Relaxed structures: Ta3Mo2Rh

The outermost plane of Mo on both faces of a (010) film of Ta3Mo2Rh was replaced by Cr, Mn or W. The film has 12 atoms in its cell. They relaxed, at the in-plane lattice that an earlier step gave it.

A (010) film of Ta3Mo2Rh, about 13 Å thick ({110} on the underlying cubic axes), relaxed in PBEsol:
12
Lattice="3.2078 0 0 0 4.4832 0 0 0 24.2243" pbc="T T F"
Ta 0 0 6.594
Mo 1.604 2.242 6.625
Ta 0 2.242 8.741
Rh 1.604 0 8.765
Ta 0 0 11.027
Mo 1.604 2.242 10.958
Ta 0 2.242 13.197
Mo 1.604 0 13.266
Ta 0 0 15.484
Rh 1.604 2.242 15.459
Mo 1.604 0 17.599
Ta 0 2.242 17.63

A (010) film of Ta3Mo2Rh, about 13 Å thick ({110} on the underlying cubic axes), with Cr for the outermost Mo, spin-polarized, relaxed in PBEsol:
12
Lattice="3.2078 0 0 0 4.4832 0 0 0 24.0356" pbc="T T F"
Ta 0 0 6.528
Cr 1.604 2.242 6.676
Ta 0 2.242 8.646
Rh 1.604 0 8.659
Ta 0 0 10.941
Mo 1.604 2.242 10.859
Ta 0 2.242 13.094
Mo 1.604 0 13.177
Ta 0 0 15.39
Rh 1.604 2.242 15.377
Cr 1.604 0 17.359
Ta 0 2.242 17.508

A (010) film of Ta3Mo2Rh, about 13 Å thick ({110} on the underlying cubic axes), with Mn for the outermost Mo, relaxed in PBEsol:
12
Lattice="3.2078 0 0 0 4.4832 0 0 0 24.0356" pbc="T T F"
Ta 0 0 6.52
Mn 1.604 2.242 6.753
Ta 0 2.242 8.613
Rh 1.604 0 8.651
Ta 0 0 10.939
Mo 1.604 2.242 10.857
Ta 0 2.242 13.096
Mo 1.604 0 13.178
Ta 0 0 15.423
Rh 1.604 2.242 15.384
Mn 1.604 0 17.282
Ta 0 2.242 17.516

A (010) film of Ta3Mo2Rh, about 13 Å thick ({110} on the underlying cubic axes), with W for the outermost Mo, relaxed in PBEsol:
12
Lattice="3.2078 0 0 0 4.4832 0 0 0 24.0356" pbc="T T F"
Ta 0 0 6.467
W 1.604 2.242 6.528
Ta 0 2.242 8.65
Rh 1.604 0 8.667
Ta 0 0 10.933
Mo 1.604 2.242 10.865
Ta 0 2.242 13.103
Mo 1.604 0 13.171
Ta 0 0 15.386
Rh 1.604 2.242 15.369
W 1.604 0 17.507
Ta 0 2.242 17.568
